Relaxed structures from a DFT study of these cases:
- (cyclopentadienyl)tris(dimethylamido)hafnium adsorbed on a full inhibitor layer of ethanethiol (bound by EtSH + OH* → C2H5S* + H2O; 3.3 per nm²) on amorphous HfO2 with 6.7 OH per nm²
- the reaction O-H* + HfCp(NMe2)3 → O-Hf(C5H5)(NMe2)2* + HNMe2 (HfCp(NMe2)3 = (cyclopentadienyl)tris(dimethylamido)hafnium) at a full inhibitor layer of ethanethiol (bound by EtSH + OH* → C2H5S* + H2O; 3.3 per nm²) on amorphous HfO2 with 6.7 OH per nm²
- the reaction [C2H5S]* + HfCp(NMe2)3 → NMe2* + [C2H5S]Hf(C5H5)(NMe2)2 (HfCp(NMe2)3 = (cyclopentadienyl)tris(dimethylamido)hafnium) at a full inhibitor layer of ethanethiol (bound by EtSH + OH* → C2H5S* + H2O; 3.3 per nm²) on amorphous HfO2 with 6.7 OH per nm²
- (cyclopentadienyl)tris(dimethylamido)hafnium adsorbed on a full inhibitor layer of ethanethiol (bound by EtSH + OH* → C2H5S* + H2O; 3.3 per nm²), less one molecule per cell, on amorphous HfO2 with 6.7 OH per nm²
- the reaction [C2H5S]* + HfCp(NMe2)3 → NMe2* + [C2H5S]Hf(C5H5)(NMe2)2 (HfCp(NMe2)3 = (cyclopentadienyl)tris(dimethylamido)hafnium) at a full inhibitor layer of ethanethiol (bound by EtSH + OH* → C2H5S* + H2O; 3.3 per nm²), less one molecule per cell, on amorphous HfO2 with 6.7 OH per nm²
- the reaction O-H* + HfCp(NMe2)3 → O-Hf(C5H5)(NMe2)2* + HNMe2 (HfCp(NMe2)3 = (cyclopentadienyl)tris(dimethylamido)hafnium) at a full inhibitor layer of ethanethiol (bound by EtSH + OH* → C2H5S* + H2O; 3.3 per nm²), less one molecule per cell, on amorphous HfO2 with 6.7 OH per nm²

They can include metastable forms and reference structures, such as a clean host or a free molecule. Learned potentials proposed many of the starting structures, and made any amorphous part.

A slab (C17H49Hf29N3O60S3), relaxed in r2SCAN+rVV10 with the first 49 atoms held:
161
Lattice="11.0452 0 0 -0.3012 10.8186 0 0 0 32.5" pbc="T T F"
H 3.936 6.808 6
O 4.147 7.473 6.655
H 0.503 1.544 7.021
H 2.618 3.776 7.005
O 1.034 0.885 7.479
O 1.971 3.436 7.627
H 6.892 8.544 7.691
O 1.544 9.102 7.869
O 9.528 8.735 8.066
Hf 3.057 7.979 8.209
H 4.377 10.627 8.22
O 2.018 6.307 8.3
O 4.565 9.685 8.312
O 6.901 8.257 8.61
Hf -0.088 9.996 8.559
O 10.165 4.413 8.75
Hf 2.333 1.742 8.914
O 4.261 1.958 8.916
Hf 1.026 4.792 8.981
H 6.879 6.044 8.958
O 9.872 0.572 9.287
O 6.962 5.309 9.578
O 7.571 2.533 9.751
Hf 8.725 8.243 9.782
O 1.72 0.124 9.932
Hf 5.617 9.168 10.042
O 1.548 3.061 10.13
Hf 8.717 4.309 10.109
O 3.958 7.954 10.117
Hf 5.618 2.347 10.356
O 9.403 6.454 10.389
O 10.53 9.066 10.431
O 5.564 0.263 10.567
Hf 8.797 1.012 10.78
O 7.66 9.826 10.836
O 0.983 5.385 10.872
O 5.046 4.194 10.951
O 6.887 7.56 10.973
O 9.74 2.813 11.216
Hf 6.206 5.764 11.69
O 1.466 8.172 11.661
Hf 0.733 10.249 11.7
Hf -0.152 6.857 11.828
Hf 0.517 3.438 11.92
O 7.726 4.499 11.956
O 4.279 2.079 12.061
O 6.846 1.814 12.203
Hf 3.387 7.977 12.179
O 5.192 9.052 12.168
O 9.97 0.191 12.259
O 1.005 1.502 12.36
O 4.185 6.154 12.367
O 10.28 5.032 12.606
O 2.801 10.189 12.586
Hf 5.131 0.315 12.679
Hf 7.382 8.71 12.738
Hf 4.025 3.961 12.804
O 9.399 8.125 12.793
O 2.042 4.132 13.188
O 6.865 6.848 13.388
O 6.661 10.448 13.537
Hf 7.384 3.184 13.6
O 5.776 4.394 13.622
O 0.421 9.895 13.711
O 0.383 6.856 13.911
Hf 10.776 1.072 13.995
O 8.84 1.792 14.279
O -0.026 3.145 14.264
O 3.026 8.071 14.252
O 3.793 2.776 14.536
O 4.418 0.17 14.639
Hf 10.273 5.127 14.586
Hf 10.124 8.603 14.743
Hf 2.219 10.102 14.737
O 8.285 4.721 14.823
O 7.891 8.7 14.917
H 4.833 7.559 15.023
O 1.575 1.166 15.056
O 6.473 1.933 15.059
Hf 1.933 3.319 15.148
Hf 7.881 0.247 15.15
Hf 7.472 6.636 15.279
O 9.572 10.53 15.345
O 3.297 5.219 15.433
Hf 1.886 6.837 15.413
O 9.489 6.824 15.612
O 5.432 7.172 15.684
O 0.822 5.04 15.839
O 0.902 8.596 15.834
Hf 4.642 1.721 15.997
O 5.333 3.628 16.837
H 6.297 3.635 16.791
Hf 4.594 5.631 16.843
O 2.889 2.663 16.934
O 3.094 7.173 17.105
O 6.772 5.894 17.153
S 3.119 10.392 17.192
H 9.713 3.253 17.309
H 3.238 8.117 17.324
S 6.732 0.431 17.408
H 5.77 8.942 17.549
H 2.979 3.209 17.735
H 8.286 8.954 17.699
H 7.283 5.422 17.833
H 10.5 6.252 17.845
H 0.903 9.958 17.93
H 1.59 0.869 18.023
H 0.986 4.42 18.055
C 10.282 3.048 18.209
C 6.298 9.613 18.228
C 1.654 10.685 18.247
H 10.11 7.867 18.43
H 0.725 7.28 18.535
C 0.455 3.654 18.597
C 10.716 6.973 18.635
C 7.665 9.07 18.592
S 3.817 4.957 19.128
H 7.576 8.089 19.066
H 5.67 9.762 19.108
H 9.044 1.489 19.208
C 9.915 2.125 19.222
H 7.348 2.583 19.225
H 5.973 3.678 19.347
H 8.196 9.739 19.273
H 2.92 7.163 19.481
C 2.006 10.524 19.714
C 0.841 3.1 19.842
C 6.902 3.369 19.827
N 10.425 6.43 19.947
H 2.425 9.534 19.913
H 3.037 0.454 20.029
N 7.82 4.486 19.994
H 1.812 5.915 20.035
H 6.382 6.059 19.968
C 2.86 6.225 20.032
C 10.905 2.158 20.226
Hf 9.85 4.488 20.281
H 1.11 10.642 20.328
H 1.738 3.358 20.388
C 7.147 5.622 20.622
H 6.617 2.933 20.8
H 9.923 8.303 20.786
H 7.867 6.403 20.883
C 10.599 7.451 20.961
H 0.578 7.857 20.956
H 10.901 1.583 21.14
H 6.63 5.316 21.545
C 3.38 6.387 21.451
H 4.411 6.744 21.455
H 3.357 5.439 21.991
H 2.763 7.107 21.998
H 10.391 7.053 21.955
H 0.909 4.902 22.246
N 9.912 4.396 22.309
H 7.944 3.808 22.716
C 0.161 4.514 22.946
C 8.903 3.916 23.224
H 0.528 3.549 23.33
H 9.173 2.936 23.65
H 0.127 5.214 23.794
H 8.764 4.606 24.069

A slab (C17H49Hf29N3O60S3), relaxed in r2SCAN+rVV10 with the first 49 atoms held:
161
Lattice="11.0452 0 0 -0.3012 10.8186 0 0 0 32.5" pbc="T T F"
H 3.936 6.808 6
O 4.147 7.473 6.655
H 0.503 1.544 7.021
H 2.618 3.776 7.005
O 1.034 0.885 7.479
O 1.971 3.436 7.627
H 6.892 8.544 7.691
O 1.544 9.102 7.869
O 9.528 8.735 8.066
Hf 3.057 7.979 8.209
H 4.377 10.627 8.22
O 2.018 6.307 8.3
O 4.565 9.685 8.312
O 6.901 8.257 8.61
Hf -0.088 9.996 8.559
O 10.165 4.413 8.75
Hf 2.333 1.742 8.914
O 4.261 1.958 8.916
Hf 1.026 4.792 8.981
H 6.879 6.044 8.958
O 9.872 0.572 9.287
O 6.962 5.309 9.578
O 7.571 2.533 9.751
Hf 8.725 8.243 9.782
O 1.72 0.124 9.932
Hf 5.617 9.168 10.042
O 1.548 3.061 10.13
Hf 8.717 4.309 10.109
O 3.958 7.954 10.117
Hf 5.618 2.347 10.356
O 9.403 6.454 10.389
O 10.53 9.066 10.431
O 5.564 0.263 10.567
Hf 8.797 1.012 10.78
O 7.66 9.826 10.836
O 0.983 5.385 10.872
O 5.046 4.194 10.951
O 6.887 7.56 10.973
O 9.74 2.813 11.216
Hf 6.206 5.764 11.69
O 1.466 8.172 11.661
Hf 0.733 10.249 11.7
Hf -0.152 6.857 11.828
Hf 0.517 3.438 11.92
O 7.726 4.499 11.956
O 4.279 2.079 12.061
O 6.846 1.814 12.203
Hf 3.387 7.977 12.179
O 5.192 9.052 12.168
O 9.972 0.19 12.258
O 1.007 1.502 12.361
O 4.186 6.155 12.368
O 10.279 5.033 12.606
O 2.802 10.188 12.588
Hf 5.132 0.316 12.681
Hf 7.382 8.711 12.737
Hf 4.026 3.96 12.805
O 9.399 8.124 12.795
O 2.042 4.133 13.185
O 6.863 6.85 13.388
O 6.662 10.446 13.538
Hf 7.384 3.183 13.6
O 5.776 4.393 13.624
O 0.423 9.894 13.712
O 0.382 6.857 13.91
Hf 10.777 1.072 13.995
O 8.84 1.791 14.276
O -0.025 3.146 14.262
O 3.032 8.071 14.255
O 3.791 2.772 14.535
O 4.417 0.166 14.642
Hf 10.272 5.126 14.584
Hf 10.125 8.603 14.744
Hf 2.22 10.099 14.739
O 8.28 4.725 14.823
O 7.892 8.698 14.92
H 4.823 7.545 15.015
O 1.575 1.166 15.058
O 6.469 1.924 15.052
Hf 1.934 3.322 15.144
Hf 7.882 0.248 15.152
Hf 7.468 6.644 15.278
O 9.574 10.529 15.344
O 3.304 5.217 15.418
Hf 1.888 6.835 15.41
O 9.488 6.822 15.613
O 5.422 7.164 15.681
O 0.828 5.046 15.828
O 0.907 8.594 15.834
Hf 4.638 1.718 15.998
H 6.317 3.625 16.746
O 5.355 3.62 16.822
Hf 4.598 5.611 16.836
O 2.881 2.677 16.935
O 3.066 7.12 17.139
O 6.767 5.913 17.155
S 3.103 10.404 17.21
H 9.462 4.164 17.332
S 6.748 0.454 17.411
H 3.183 8.049 17.417
H 2.982 3.231 17.733
H 1.499 0.888 17.83
H 5.6 9.054 17.776
H 7.248 5.485 17.878
H 10.338 6.554 17.859
H 0.909 9.966 18.01
H 0.96 4.599 18.126
C 9.967 3.697 18.169
C 1.615 10.775 18.21
H 7.295 9.205 18.27
C 6.312 9.681 18.315
H 0.599 7.618 18.415
H 9.966 8.171 18.466
C 0.258 3.921 18.585
C 10.612 7.287 18.619
H 8.373 2.372 18.994
C 9.382 2.755 19.053
S 3.886 4.848 19.116
H 1.944 6.186 19.633
C 2.257 0.057 19.684
C 0.496 3.123 19.723
C 5.875 9.916 19.747
H 3.438 7.102 19.839
H 4.912 10.427 19.77
H 2.948 0.884 19.87
H 6.169 6.507 19.902
C 10.356 2.402 20.012
C 2.96 6.139 20.028
N 10.471 6.752 19.954
H 7.758 7.307 19.99
H 2.419 9.956 20.049
H 1.349 0.236 20.265
H 1.432 3.078 20.261
H 5.773 8.964 20.274
H 6.602 10.53 20.283
Hf 9.801 4.874 20.384
H 6.044 4.055 20.545
N 7.791 5.27 20.474
C 7.12 6.552 20.454
H 10.212 1.714 20.834
H 0.833 8.101 20.771
C -0.197 7.747 20.936
H 10.195 8.633 20.876
C 6.967 4.246 21.103
H 7.518 3.303 21.19
C 2.946 5.826 21.514
H 6.874 6.896 21.475
H 2.457 4.869 21.706
H 3.961 5.773 21.913
H 10.788 7.346 21.949
H 6.681 4.547 22.124
H 2.396 6.598 22.06
H 0.662 3.08 22.391
N 10.245 4.592 22.359
H 8.79 6.063 22.793
C 0.093 3.71 23.074
C 9.491 5.399 23.306
H 0.813 4.279 23.682
H 10.586 3.053 23.764
H 10.159 6.024 23.919
H 8.912 4.769 23.998

A slab (C6H26Hf28O60S3), relaxed in r2SCAN+rVV10 with the first 49 atoms held:
123
Lattice="11.0452 0 0 -0.3012 10.8186 0 0 0 30" pbc="T T F"
H 3.936 6.808 6
O 4.147 7.473 6.655
H 0.503 1.544 7.021
H 2.618 3.776 7.005
O 1.034 0.885 7.479
O 1.971 3.436 7.627
H 6.892 8.544 7.691
O 1.544 9.102 7.87
O 9.528 8.735 8.066
Hf 3.057 7.979 8.209
H 4.377 10.627 8.22
O 2.018 6.307 8.3
O 4.565 9.685 8.312
O 6.901 8.257 8.61
Hf -0.088 9.996 8.559
O 10.165 4.413 8.75
Hf 2.333 1.742 8.914
O 4.261 1.958 8.916
Hf 1.026 4.792 8.981
H 6.879 6.044 8.958
O 9.872 0.572 9.287
O 6.962 5.309 9.578
O 7.571 2.533 9.751
Hf 8.725 8.243 9.782
O 1.72 0.124 9.932
Hf 5.617 9.168 10.042
O 1.548 3.061 10.13
Hf 8.717 4.309 10.109
O 3.958 7.954 10.117
Hf 5.618 2.347 10.356
O 9.403 6.454 10.389
O 10.53 9.066 10.431
O 5.564 0.263 10.567
Hf 8.797 1.012 10.78
O 7.66 9.826 10.836
O 0.983 5.385 10.872
O 5.046 4.194 10.951
O 6.887 7.56 10.973
O 9.74 2.813 11.216
Hf 6.206 5.764 11.69
O 1.466 8.172 11.661
Hf 0.733 10.249 11.7
Hf -0.152 6.857 11.828
Hf 0.517 3.438 11.92
O 7.726 4.499 11.956
O 4.279 2.079 12.061
O 6.846 1.814 12.203
Hf 3.387 7.977 12.179
O 5.192 9.052 12.168
O 9.971 0.19 12.258
O 1.006 1.501 12.36
O 4.185 6.154 12.365
O 10.284 5.033 12.614
O 2.803 10.187 12.587
Hf 5.13 0.316 12.68
Hf 7.385 8.718 12.733
Hf 4.027 3.96 12.806
O 9.402 8.122 12.797
O 2.043 4.131 13.184
O 6.862 6.856 13.38
O 6.66 10.449 13.535
Hf 7.388 3.184 13.595
O 5.778 4.397 13.623
O 0.426 9.894 13.714
O 0.385 6.851 13.918
Hf 10.78 1.073 13.995
O 8.842 1.794 14.275
O -0.022 3.145 14.269
O 3.028 8.069 14.259
O 3.794 2.769 14.534
O 4.42 0.164 14.641
Hf 10.275 5.126 14.599
Hf 10.129 8.605 14.749
Hf 2.223 10.093 14.742
O 8.282 4.729 14.821
O 7.894 8.707 14.912
O 6.47 1.932 15.049
H 4.825 7.577 15.037
Hf 7.881 0.252 15.149
O 1.577 1.166 15.063
Hf 1.939 3.325 15.147
Hf 7.473 6.654 15.262
O 9.576 10.534 15.346
O 3.3 5.216 15.409
Hf 1.883 6.828 15.418
O 9.49 6.829 15.624
O 5.429 7.178 15.688
O 0.909 8.593 15.84
O 0.822 5.031 15.859
Hf 4.638 1.714 16
H 6.316 3.606 16.598
O 5.372 3.619 16.798
Hf 4.604 5.606 16.823
O 2.884 2.688 16.944
O 6.772 5.898 17.119
O 3.072 7.108 17.136
S 3.102 10.41 17.209
S 6.758 0.436 17.413
H 3.185 8.028 17.439
H 1.378 0.778 17.619
H 5.586 9.026 17.605
H 3.043 3.266 17.72
H 7.277 5.325 17.702
H 7.278 9.115 18.11
C 1.904 0.002 18.174
C 6.302 9.598 18.194
H 0.99 9.918 18.173
S 3.959 4.857 19.126
H 1.84 5.992 19.252
C 2.246 0.459 19.578
H 2.879 1.348 19.558
C 5.867 9.709 19.641
H 4.91 10.226 19.712
C 2.72 5.97 19.894
H 3.134 6.979 19.922
H 1.331 0.706 20.122
H 5.752 8.71 20.071
H 2.468 10.498 20.134
H 6.6 10.258 20.233
H 1.961 4.478 21.264
C 2.374 5.487 21.291
H 1.631 6.145 21.749
H 3.257 5.468 21.929

A slab (C6H26Hf28O60S3), relaxed in r2SCAN+rVV10 with the first 49 atoms held:
123
Lattice="11.0452 0 0 -0.3012 10.8186 0 0 0 30" pbc="T T F"
H 3.936 6.808 6
O 4.147 7.473 6.655
H 0.503 1.544 7.021
H 2.618 3.776 7.005
O 1.034 0.885 7.479
O 1.971 3.436 7.627
H 6.892 8.544 7.691
O 1.544 9.102 7.87
O 9.528 8.735 8.066
Hf 3.057 7.979 8.209
H 4.377 10.627 8.22
O 2.018 6.307 8.3
O 4.565 9.685 8.312
O 6.901 8.257 8.61
Hf -0.088 9.996 8.559
O 10.165 4.413 8.75
Hf 2.333 1.742 8.914
O 4.261 1.958 8.916
Hf 1.026 4.792 8.981
H 6.879 6.044 8.958
O 9.872 0.572 9.287
O 6.962 5.309 9.578
O 7.571 2.533 9.751
Hf 8.725 8.243 9.782
O 1.72 0.124 9.932
Hf 5.617 9.168 10.042
O 1.548 3.061 10.13
Hf 8.717 4.309 10.109
O 3.958 7.954 10.117
Hf 5.618 2.347 10.356
O 9.403 6.454 10.389
O 10.53 9.066 10.431
O 5.564 0.263 10.567
Hf 8.797 1.012 10.78
O 7.66 9.826 10.836
O 0.983 5.385 10.872
O 5.046 4.194 10.951
O 6.887 7.56 10.973
O 9.74 2.813 11.216
Hf 6.206 5.764 11.69
O 1.466 8.172 11.661
Hf 0.733 10.249 11.7
Hf -0.152 6.857 11.828
Hf 0.517 3.438 11.92
O 7.726 4.499 11.956
O 4.279 2.079 12.061
O 6.846 1.814 12.203
Hf 3.387 7.977 12.179
O 5.192 9.052 12.168
O 9.973 0.192 12.258
O 1.005 1.501 12.36
O 4.186 6.154 12.365
O 10.282 5.033 12.614
O 2.802 10.187 12.588
Hf 5.13 0.316 12.68
Hf 7.384 8.719 12.732
Hf 4.028 3.961 12.807
O 9.401 8.119 12.8
O 2.042 4.132 13.183
O 6.861 6.856 13.381
O 6.662 10.45 13.531
Hf 7.388 3.182 13.595
O 5.779 4.396 13.625
O 0.426 9.893 13.714
O 0.385 6.851 13.918
Hf 10.781 1.073 13.996
O 8.843 1.793 14.273
O -0.022 3.145 14.267
O 3.027 8.069 14.26
O 3.792 2.766 14.53
O 4.42 0.161 14.64
Hf 10.274 5.126 14.598
Hf 10.13 8.606 14.748
Hf 2.224 10.092 14.743
O 8.282 4.727 14.824
O 7.892 8.709 14.911
O 6.469 1.927 15.046
H 4.824 7.586 15.041
Hf 7.881 0.249 15.148
O 1.578 1.166 15.064
Hf 1.939 3.327 15.145
Hf 7.472 6.654 15.261
O 9.576 10.533 15.347
O 3.299 5.215 15.405
Hf 1.883 6.827 15.419
O 9.488 6.83 15.623
O 5.428 7.186 15.691
O 0.908 8.592 15.842
O 0.82 5.031 15.858
Hf 4.634 1.713 15.998
H 6.315 3.599 16.584
O 5.371 3.616 16.787
Hf 4.604 5.604 16.82
O 2.882 2.689 16.941
O 6.768 5.895 17.117
O 3.071 7.103 17.138
S 3.108 10.409 17.212
S 6.75 0.447 17.409
H 3.19 8.025 17.436
H 1.374 0.763 17.622
H 5.811 8.951 17.564
H 3.031 3.266 17.72
H 7.269 5.312 17.692
H 8.318 8.918 17.722
C 1.917 0.005 18.185
C 6.336 9.631 18.236
H 1.011 9.915 18.215
C 7.705 9.095 18.61
S 3.981 4.844 19.123
H 7.603 8.146 19.141
H 5.711 9.783 19.117
H 8.245 9.795 19.25
H 1.918 6.061 19.378
H 2.889 1.4 19.523
C 2.279 0.495 19.574
C 2.851 6.032 19.942
H 3.3 7.024 19.886
H 1.373 0.729 20.138
H 2.538 10.558 20.127
H 2.145 4.648 21.45
C 2.614 5.631 21.386
H 3.553 5.589 21.939
H 1.957 6.353 21.879

A slab (C17H49Hf29N3O60S3), relaxed in r2SCAN+rVV10 with the first 49 atoms held:
161
Lattice="11.0452 0 0 -0.3012 10.8186 0 0 0 32.5" pbc="T T F"
H 3.936 6.808 6
O 4.147 7.473 6.655
H 0.503 1.544 7.021
H 2.618 3.776 7.005
O 1.034 0.885 7.479
O 1.971 3.436 7.627
H 6.892 8.544 7.691
O 1.544 9.102 7.869
O 9.528 8.735 8.066
Hf 3.057 7.979 8.209
H 4.377 10.627 8.22
O 2.018 6.307 8.3
O 4.565 9.685 8.312
O 6.901 8.257 8.61
Hf -0.088 9.996 8.559
O 10.165 4.413 8.75
Hf 2.333 1.742 8.914
O 4.261 1.958 8.916
Hf 1.026 4.792 8.981
H 6.879 6.044 8.958
O 9.872 0.572 9.287
O 6.962 5.309 9.578
O 7.571 2.533 9.751
Hf 8.725 8.243 9.782
O 1.72 0.124 9.932
Hf 5.617 9.168 10.042
O 1.548 3.061 10.13
Hf 8.717 4.309 10.109
O 3.958 7.954 10.117
Hf 5.618 2.347 10.356
O 9.403 6.454 10.389
O 10.53 9.066 10.431
O 5.564 0.263 10.567
Hf 8.797 1.012 10.78
O 7.66 9.826 10.836
O 0.983 5.385 10.872
O 5.046 4.194 10.951
O 6.887 7.56 10.973
O 9.74 2.813 11.216
Hf 6.206 5.764 11.69
O 1.466 8.172 11.661
Hf 0.733 10.249 11.7
Hf -0.152 6.857 11.828
Hf 0.517 3.438 11.92
O 7.726 4.499 11.956
O 4.279 2.079 12.061
O 6.846 1.814 12.203
Hf 3.387 7.977 12.179
O 5.192 9.052 12.168
O 9.97 0.183 12.258
O 0.999 1.5 12.365
O 4.181 6.14 12.378
O 10.29 5.027 12.594
O 2.8 10.19 12.573
Hf 5.136 0.302 12.657
Hf 7.382 8.724 12.73
Hf 4.009 3.951 12.844
O 9.392 8.116 12.785
O 2.042 4.108 13.195
O 6.827 6.863 13.374
O 6.664 10.458 13.536
Hf 7.415 3.18 13.588
O 5.775 4.34 13.663
O 0.43 9.898 13.707
O 0.382 6.881 13.888
Hf 10.79 1.083 13.999
O 8.842 1.76 14.255
O -0.023 3.154 14.321
O 3.081 8.099 14.252
O 4.426 0.149 14.615
Hf 10.284 5.13 14.573
O 3.774 2.79 14.74
O 8.306 4.744 14.704
Hf 10.135 8.589 14.727
Hf 2.218 10.105 14.733
O 7.904 8.719 14.887
O 1.571 1.156 15.085
O 6.525 1.905 15.112
H 4.87 7.625 15.142
Hf 7.927 0.187 15.158
Hf 7.479 6.599 15.224
Hf 1.891 3.35 15.319
O 3.318 5.22 15.421
Hf 1.922 6.834 15.368
O 9.614 10.516 15.364
O 9.479 6.828 15.614
O 0.818 5.145 15.807
O 5.468 7.165 15.758
O 0.938 8.592 15.806
Hf 4.779 1.635 15.962
H 10.694 2.195 16.793
O 6.763 5.493 16.838
Hf 4.635 5.595 16.854
O 3.038 7.019 17.146
O 4.979 3.461 17.169
H 7.33 4.785 17.201
S 3.014 10.489 17.25
S 6.621 0.163 17.336
H 1.091 0.564 17.283
O 1.977 3.138 17.312
H 10.124 4.825 17.29
H 5.561 8.702 17.508
C 10.061 2.591 17.573
H 3.092 7.87 17.605
H 8.102 8.622 17.618
H 5.718 3.353 17.788
C 9.688 3.957 17.761
H 0.69 6.075 17.915
C 1.725 0.117 18.046
H 0.497 9 17.996
C 6.133 9.357 18.162
H 9.241 0.725 18.446
C 9.198 1.801 18.371
C 7.481 8.753 18.511
C 8.61 3.98 18.673
C 0.746 9.768 18.725
H 1.981 0.882 18.78
H 3.984 1.679 18.844
C 0.418 6.279 18.949
C 8.302 2.649 19.024
Hf 0.953 3.254 19.035
H 10.394 6.551 18.969
H 7.327 7.774 18.972
H 8.174 4.868 19.117
H 5.54 9.546 19.057
H 8.038 9.387 19.204
H -0.174 10.114 19.204
S 5.017 5.98 19.334
H 0.985 7.154 19.281
H 3.594 4.04 19.406
H 3.633 7.944 19.544
H 1.382 9.33 19.498
C 4.088 2.141 19.822
H 7.56 2.343 19.75
N 0.683 5.134 19.795
H 5.126 2.462 19.961
N 3.171 3.286 19.961
H 2.802 6.501 20.129
C 3.754 7.033 20.135
H 3.862 1.398 20.586
N 0.609 2.019 20.649
H 2.073 0.513 20.811
H 9.94 3.249 20.871
C 0.311 5.464 21.156
H 10.279 5.686 21.232
C 1.203 0.901 21.337
H 9.69 1.568 21.303
C 10.424 2.386 21.333
H 0.49 0.07 21.444
C 3.235 3.762 21.355
H 2.72 4.714 21.438
H 0.846 6.364 21.502
C 4.177 7.399 21.547
H 5.124 7.942 21.539
H 4.276 3.895 21.667
H 0.537 4.654 21.847
H 2.748 3.037 22.005
H 3.42 8.033 22.017
H 4.311 6.51 22.164
H 1.517 1.172 22.359
H 10.617 2.632 22.39

A slab (C15H42Hf29N2O60S3), relaxed in r2SCAN+rVV10 with the first 49 atoms held:
151
Lattice="11.0452 0 0 -0.3012 10.8186 0 0 0 32.5" pbc="T T F"
H 3.936 6.808 6
O 4.147 7.473 6.655
H 0.503 1.544 7.021
H 2.618 3.776 7.005
O 1.034 0.885 7.479
O 1.971 3.436 7.627
H 6.892 8.544 7.691
O 1.544 9.102 7.869
O 9.528 8.735 8.066
Hf 3.057 7.979 8.209
H 4.377 10.627 8.22
O 2.018 6.307 8.3
O 4.565 9.685 8.312
O 6.901 8.257 8.61
Hf -0.088 9.996 8.559
O 10.165 4.413 8.75
Hf 2.333 1.742 8.914
O 4.261 1.958 8.916
Hf 1.026 4.792 8.981
H 6.879 6.044 8.958
O 9.872 0.572 9.287
O 6.962 5.309 9.578
O 7.571 2.533 9.751
Hf 8.725 8.243 9.782
O 1.72 0.124 9.932
Hf 5.617 9.168 10.042
O 1.548 3.061 10.13
Hf 8.717 4.309 10.109
O 3.958 7.954 10.117
Hf 5.618 2.347 10.356
O 9.403 6.454 10.389
O 10.53 9.066 10.431
O 5.564 0.263 10.567
Hf 8.797 1.012 10.78
O 7.66 9.826 10.836
O 0.983 5.385 10.872
O 5.046 4.194 10.951
O 6.887 7.56 10.973
O 9.74 2.813 11.216
Hf 6.206 5.764 11.69
O 1.466 8.172 11.661
Hf 0.733 10.249 11.7
Hf -0.152 6.857 11.828
Hf 0.517 3.438 11.92
O 7.726 4.499 11.956
O 4.279 2.079 12.061
O 6.846 1.814 12.203
Hf 3.387 7.977 12.179
O 5.192 9.052 12.168
O 9.971 0.185 12.257
O 1.003 1.498 12.361
O 4.188 6.142 12.376
O 10.284 5.031 12.577
O 2.806 10.191 12.579
Hf 5.126 0.3 12.66
Hf 7.378 8.726 12.735
Hf 4.014 3.951 12.844
O 9.384 8.117 12.783
O 2.046 4.114 13.178
O 6.829 6.856 13.385
O 6.658 10.465 13.532
Hf 7.416 3.177 13.575
O 5.782 4.35 13.658
O 0.43 9.889 13.705
O 0.373 6.89 13.894
Hf 10.796 1.078 13.992
O 8.847 1.763 14.271
O -0.032 3.157 14.292
O 3.044 8.087 14.261
O 4.443 0.139 14.629
Hf 10.283 5.154 14.551
O 3.784 2.794 14.747
O 8.316 4.715 14.729
Hf 10.127 8.589 14.729
Hf 2.217 10.105 14.746
O 7.883 8.72 14.89
O 1.571 1.146 15.076
O 6.522 1.936 15.1
Hf 7.924 0.193 15.155
Hf 7.45 6.58 15.231
Hf 1.876 3.345 15.283
H 4.907 7.713 15.305
O 9.605 10.511 15.345
O 3.276 5.222 15.436
Hf 1.899 6.843 15.415
O 9.446 6.824 15.595
O 0.771 5.145 15.821
O 0.91 8.607 15.837
O 5.494 7.178 15.866
Hf 4.792 1.636 15.977
H 9.327 3.437 16.509
O 6.701 5.322 16.752
H 7.086 4.445 16.86
Hf 4.595 5.566 16.887
H 10.402 1.06 17.136
O 1.816 3.13 17.244
O 4.804 3.405 17.236
O 3.023 7.006 17.188
S 3.128 10.434 17.215
S 6.781 0.353 17.419
C 9.468 3.056 17.511
H 10.766 6.241 17.582
H 8.154 8.681 17.571
H 3.123 7.85 17.652
H 5.64 8.925 17.654
H 0.803 10.241 17.686
C 10.003 1.783 17.831
H 5.041 3.299 18.167
C 1.627 10.712 18.225
H 1.764 0.968 18.254
C 6.292 9.55 18.261
C 7.627 8.876 18.511
C -0.128 6.517 18.624
H 0.46 7.448 18.638
Hf 0.568 3.488 18.737
C 9.072 3.688 18.717
H 8.639 4.675 18.814
H 9.926 6.76 19.045
H 7.456 7.92 19.014
H 8.281 9.492 19.129
C 9.945 1.636 19.23
H 5.775 9.763 19.198
S 5.095 5.917 19.316
H 3.127 3.686 19.434
N 0.523 5.459 19.368
H 1.914 9.043 19.574
C 1.777 10.125 19.614
H 10.295 0.779 19.784
C 9.372 2.81 19.779
H 2.796 6.41 19.844
H 3.802 7.867 19.804
H 2.631 10.557 20.139
C 3.752 6.833 20.155
H 0.88 10.324 20.205
H 3.552 2.202 20.305
C 2.898 3.091 20.324
N 1.491 2.731 20.374
H 9.215 3.016 20.828
C 0.509 5.798 20.78
H 0.911 6.809 20.947
H 3.193 3.702 21.189
H 10.529 5.799 21.19
H 1.107 5.096 21.363
C 1.164 2.11 21.633
H 0.122 1.792 21.659
C 3.922 6.798 21.663
H 1.796 1.233 21.831
H 3.866 5.776 22.041
H 4.889 7.209 21.957
H 3.137 7.385 22.147
H 1.32 2.808 22.471
